Relaxed structures from a DFT study of interstitial O in amorphous In-Ga oxide (In:Ga = 2:1)

They can include metastable forms and reference structures, such as a clean host or a free molecule. Learned potentials proposed many of the starting structures, and made any amorphous part.

A periodic cell (Ga24In48O109, charge -2), relaxed in HSE06:
181
Lattice="13.1881 0 0 0 13.1881 0 0 0 13.1881" pbc="T T T"
O 2.481 7.325 0.122
In 2.451 0.838 0.207
In 8.359 0.991 0.226
O 7.511 7.387 0.344
O 12.004 10.562 0.33
In 0.786 11.197 0.443
O 2.855 11.959 0.464
O 10.261 12.82 0.497
O 10.532 8.192 0.571
Ga 4.562 11.282 0.708
O 3.788 3.771 0.942
Ga 8.785 8.559 0.93
O 8.196 10.302 0.933
Ga 0.723 6.917 1.028
In 11.834 0.928 1.054
O 11.94 3.013 1.138
In 10.103 4.044 1.096
O 0.652 0.245 1.175
O 6.39 2.046 1.369
Ga 0.234 4.036 1.371
O 7.485 4.836 1.439
O 0.371 8.691 1.556
Ga 11.761 9.243 1.604
O 9.328 2.248 1.706
O 12.619 5.698 1.819
O 5.611 8.497 1.773
In 3.598 7.654 2.038
O 7.844 13.076 1.97
O 3.503 0.954 2.064
In 9.479 11.814 2.195
O 5.321 11.465 2.35
O 1.936 6.43 2.368
In 6.802 6.701 2.38
In 5.849 0.316 2.503
Ga 6.879 3.452 2.466
O 4.801 6.08 2.578
O 8.289 8.273 2.741
O 0.724 11.186 2.672
O 1.246 3.547 2.787
O 9.991 5.243 2.8
In 6.783 10.005 2.832
In 3.269 2.941 2.927
O 10.943 10.422 2.91
O 10.98 0.142 3.003
In 1.961 12.972 3.115
O 11.61 8.001 3.204
O 2.962 9.239 3.155
Ga 11.494 6.15 3.331
O 5.287 3.491 3.472
In 0.893 9.136 3.583
In 9.615 1.691 3.652
O 8.469 10.772 3.871
O 7.876 3.068 4.019
In 1.311 5.357 3.99
In 9.845 8.792 4.052
In 12.222 11.899 4.055
O 6.942 5.778 4.221
Ga 4.911 5.321 4.295
Ga 3.856 10.181 4.433
O 3.256 11.891 4.425
O 0.408 0.178 4.473
O 5.726 0.688 4.495
O 2.67 1.473 4.542
O 3.119 4.502 4.58
In 8.881 4.973 4.625
O 10.516 3.244 4.741
O 12.525 5.396 4.704
O 5.633 9.787 4.668
O 1.131 7.432 4.821
O 9.913 6.808 5
O 8.841 0.435 5.102
O 0.103 10.308 5.197
In 6.147 2.587 5.268
O 4.58 6.867 5.438
In 4.061 0.185 5.686
Ga 1.204 1.196 5.789
In 9.018 11.569 5.769
O 11.099 11.829 5.936
O 5.399 4.42 6.02
O 9.869 9.4 6.045
O 3.028 9.62 6.011
In 2.747 7.496 6.101
Ga 11.371 2.936 6.29
Ga 6.318 9.553 6.356
In 12.865 6.402 6.489
O 7.239 8.022 6.5
In 3.326 3.839 6.64
In 1.546 11.012 6.598
Ga 8.835 1.236 6.719
O 12.444 1.433 6.712
O 4.524 2.025 6.677
In 6.185 6.223 6.704
O 7.208 11.131 6.71
O 8.216 5.347 6.753
O 1.672 5.628 6.798
In 11.807 9.921 6.801
O 2.146 13.011 6.804
O 1.607 2.649 6.871
In 9.267 7.45 6.904
O 7.27 2.133 7.044
O 9.876 2.613 7.321
O 13.033 8.287 7.331
O 12.188 4.15 7.462
O 4.814 12.475 7.55
O 9.37 12.985 7.699
O 11.045 6.658 7.81
O 12.975 11.368 7.916
In 11.574 12.963 7.96
In 8.355 3.804 8.149
O 3.014 7.635 8.124
O 5.464 9.666 8.176
Ga 6.323 11.581 8.317
In 5.613 1.76 8.408
In 0.238 2.655 8.413
O 3.867 4.602 8.535
O 2.404 10.633 8.549
Ga 3.616 9.237 8.685
O 11.029 9.422 8.728
In 2.19 5.8 8.845
O 5.919 6.538 8.783
In 3.097 12.729 8.817
Ga 11.439 5.128 8.914
O 8.713 8.175 8.904
Ga 12.212 7.932 9.089
O 13.098 6.122 9.286
O 6.548 0.059 9.36
O 6.646 3.401 9.377
O 9.584 4.989 9.364
O 7.858 10.947 9.434
O 12.192 1.291 9.467
O 3.896 1.402 9.574
In 6.721 8.265 9.557
Ga 9.621 10.126 9.637
O 1.274 12.929 9.719
In 8.686 13.025 9.732
O 8.953 1.992 9.826
O 1.482 3.589 9.792
O 10.553 11.953 9.804
In 0.588 10.905 9.925
Ga 9.271 6.729 9.973
O 0.24 8.865 10.139
In 5.311 5.059 10.166
O 11.874 4.037 10.417
O 3.59 8.841 10.492
O 4.151 11.758 10.473
O 10.9 7.233 10.635
Ga 2.824 2.502 10.672
In 10.732 2.411 10.924
O 2.147 6.126 10.904
O 7.724 6.636 10.875
Ga 0.097 0.583 10.968
Ga 7.687 2.796 11.006
In 5.369 0.068 11.249
In 0.36 4.983 11.188
O 3.946 3.841 11.326
O 6.487 9.294 11.31
In 1.674 8.099 11.443
O 9.55 10.032 11.498
Ga 3.51 10.391 11.489
O 12.904 12.011 11.557
O 1.494 1.639 11.706
O 6.641 4.148 11.83
O 8.554 12.719 11.788
O 6.735 1.519 11.92
O 1.696 10.221 11.882
In 10.87 11.657 12.024
O 11.858 1.192 12.103
O 4.969 6.3 12.068
In 7.639 10.859 12.071
O 4.076 1.31 12.271
O 9.15 2.869 12.308
Ga 11.145 6.989 12.449
O 12.989 6.868 12.495
In 7.889 5.552 12.625
In 5.587 8.126 12.74
In 3.191 5.306 12.787
O 10.01 5.558 12.844
O 5.915 11.959 12.796
In 5.248 2.894 12.941
O 1.162 4.499 13.039
O 4.228 9.698 13.05
